Relaxed structures: P4/mmm MnPt(110) on Cmcm ZrSi2(021)

4 cells of MnPt(110) on 2 of ZrSi2(021), with [001] along [100]; the film is strained by +3.4% and +0.9% in the plane and −2.4% along its normal. The learned potential PET-MAD placed the film on the substrate, for up to three pairs of terminations. DFT then relaxed up to 6 Å on each side of the interface, with the rest of the substrate held and the rest of the film rigid, and the same atoms of each slab alone.

The interface (24 Mn, 24 Pt, 32 Si and 16 Zr atoms), relaxed in r2SCAN+rVV10:
96
Lattice="3.682 0 0 0 16.5247 0 0 0 38.4" pbc="T T F"
Si 1.844 4.925 7.468
Si 0.003 13.188 7.468
Si 1.844 1.079 7.941
Si 0.003 9.341 7.941
Zr 0.002 6.698 8.543
Zr 1.843 14.96 8.543
Zr 3.682 3.138 8.703
Zr 1.84 11.4 8.703
Si 0.003 0.389 9.409
Si 1.844 8.651 9.409
Si 1.842 5.122 9.791
Si 0.001 13.384 9.791
Si 1.84 2.916 10.718
Si 3.681 11.178 10.718
Si 0 7.768 11.144
Si 1.841 16.031 11.144
Zr 0 5.053 11.806
Zr 1.841 13.316 11.806
Zr 3.681 1.437 12.07
Zr 1.84 9.699 12.07
Si 1.841 6.973 12.741
Si 0 15.236 12.741
Si 1.841 3.534 13.083
Si 0 11.796 13.083
Si 1.841 1.34 14.042
Si 0 9.602 14.042
Si 0 6.163 14.384
Si 1.841 14.425 14.384
Zr 0.02 3.413 15.029
Zr 1.82 11.675 15.028
Zr 1.758 8.089 15.351
Zr 0.082 16.352 15.351
Si 1.782 5.355 16.009
Si 0.059 13.617 16.009
Si 1.986 1.922 16.416
Si 3.535 10.185 16.415
Si 3.449 8.02 17.405
Si 2.072 16.282 17.405
Si 3.551 4.537 17.477
Si 1.971 12.8 17.477
Zr 0.311 1.849 18.476
Zr 1.527 10.111 18.475
Zr 1.491 6.402 18.636
Zr 0.347 14.664 18.637
Si 2.751 4.061 19.605
Si 2.765 12.325 19.607
Si 2.418 0.037 19.695
Si 3.101 8.3 19.695
Pt 0.927 4.161 21.141
Pt 0.907 12.424 21.141
Pt 0.687 0.024 21.218
Mn 2.656 2.094 21.244
Mn 2.887 6.198 21.24
Pt 1.149 8.287 21.219
Mn 2.862 10.356 21.244
Mn 2.63 14.461 21.24
Mn 2.657 0.022 23.203
Pt 0.866 2.101 23.188
Mn 2.767 4.158 23.166
Pt 0.987 6.217 23.191
Mn 2.86 8.284 23.203
Pt 0.97 10.363 23.189
Mn 2.75 12.42 23.167
Pt 0.848 14.48 23.192
Pt 0.878 0.028 25.146
Mn 2.735 2.095 25.146
Pt 0.921 4.157 25.138
Mn 2.788 6.225 25.146
Pt 0.957 8.29 25.146
Mn 2.781 10.357 25.146
Pt 0.914 12.42 25.138
Mn 2.729 14.487 25.147
Mn 2.759 0.024 27.102
Pt 0.917 2.089 27.102
Mn 2.759 4.155 27.102
Pt 0.917 6.221 27.102
Mn 2.759 8.286 27.102
Pt 0.917 10.352 27.102
Mn 2.759 12.417 27.102
Pt 0.917 14.483 27.102
Pt 0.917 0.024 29.052
Mn 2.759 2.089 29.052
Pt 0.917 4.155 29.052
Mn 2.759 6.221 29.052
Pt 0.917 8.286 29.052
Mn 2.759 10.352 29.052
Pt 0.917 12.417 29.052
Mn 2.759 14.483 29.052
Mn 2.759 0.024 31.003
Pt 0.917 2.089 31.003
Mn 2.759 4.155 31.003
Pt 0.917 6.221 31.003
Mn 2.759 8.286 31.003
Pt 0.917 10.352 31.003
Mn 2.759 12.417 31.003
Pt 0.917 14.483 31.003

The slab of Cmcm ZrSi2(021) alone (32 Si and 16 Zr atoms), relaxed in r2SCAN+rVV10:
48
Lattice="3.682 0 0 0 16.5247 0 0 0 25.6" pbc="T T F"
Si 1.844 4.925 6.706
Si 0.003 13.188 6.706
Si 1.844 1.079 7.179
Si 0.003 9.341 7.179
Zr 0.002 6.698 7.781
Zr 1.843 14.96 7.781
Zr 3.682 3.138 7.941
Zr 1.84 11.4 7.941
Si 0.003 0.389 8.647
Si 1.844 8.651 8.647
Si 1.842 5.122 9.029
Si 0.001 13.384 9.029
Si 1.84 2.916 9.956
Si 3.681 11.178 9.956
Si 0 7.768 10.382
Si 1.841 16.031 10.382
Zr 0 5.053 11.044
Zr 1.841 13.316 11.044
Zr 3.681 1.437 11.308
Zr 1.84 9.699 11.308
Si 1.841 6.973 11.979
Si 0 15.236 11.979
Si 1.841 3.534 12.321
Si 0 11.796 12.321
Si 1.841 1.34 13.28
Si 0 9.602 13.28
Si 0 6.163 13.622
Si 1.841 14.425 13.622
Zr 0 3.432 14.292
Zr 1.841 11.694 14.292
Zr 1.841 8.091 14.578
Zr 0 16.353 14.578
Si 1.841 5.356 15.246
Si 0 13.618 15.246
Si 1.841 1.974 15.651
Si 0 10.236 15.651
Si 0 8.06 16.579
Si 1.841 16.323 16.579
Si 0 4.482 16.99
Si 1.841 12.744 16.99
Zr 0 1.725 17.632
Zr 1.841 9.987 17.632
Zr 1.841 6.457 17.82
Zr 0 14.72 17.82
Si 1.841 3.796 18.501
Si 0 12.058 18.501
Si 0 8.22 18.895
Si 1.841 16.483 18.895

The strained slab of P4/mmm MnPt(110) alone (24 Mn and 24 Pt atoms), relaxed in r2SCAN+rVV10:
48
Lattice="3.682 0 0 0 16.5247 0 0 0 23.04" pbc="T T F"
Mn 2.757 2.087 6.567
Mn 2.757 6.218 6.567
Mn 2.757 10.35 6.567
Mn 2.757 14.481 6.567
Pt 0.917 0.025 6.743
Pt 0.917 4.157 6.743
Pt 0.917 8.288 6.743
Pt 0.917 12.419 6.743
Mn 2.758 0.027 8.571
Pt 0.917 2.091 8.586
Mn 2.758 4.158 8.571
Pt 0.917 6.223 8.586
Mn 2.758 8.289 8.571
Pt 0.917 10.354 8.586
Mn 2.758 12.42 8.571
Pt 0.917 14.485 8.586
Pt 0.917 0.025 10.537
Mn 2.758 2.091 10.536
Pt 0.917 4.156 10.537
Mn 2.758 6.222 10.536
Pt 0.917 8.287 10.537
Mn 2.758 10.353 10.536
Pt 0.917 12.419 10.537
Mn 2.758 14.485 10.536
Mn 2.758 0.025 12.495
Pt 0.917 2.091 12.495
Mn 2.758 4.156 12.495
Pt 0.917 6.222 12.495
Mn 2.758 8.287 12.495
Pt 0.917 10.353 12.495
Mn 2.758 12.418 12.495
Pt 0.917 14.484 12.495
Pt 0.917 0.025 14.446
Mn 2.758 2.091 14.446
Pt 0.917 4.156 14.446
Mn 2.758 6.222 14.446
Pt 0.917 8.287 14.446
Mn 2.758 10.353 14.446
Pt 0.917 12.418 14.446
Mn 2.758 14.484 14.446
Mn 2.758 0.025 16.397
Pt 0.917 2.091 16.397
Mn 2.758 4.156 16.397
Pt 0.917 6.222 16.397
Mn 2.758 8.287 16.397
Pt 0.917 10.353 16.397
Mn 2.758 12.418 16.397
Pt 0.917 14.484 16.397
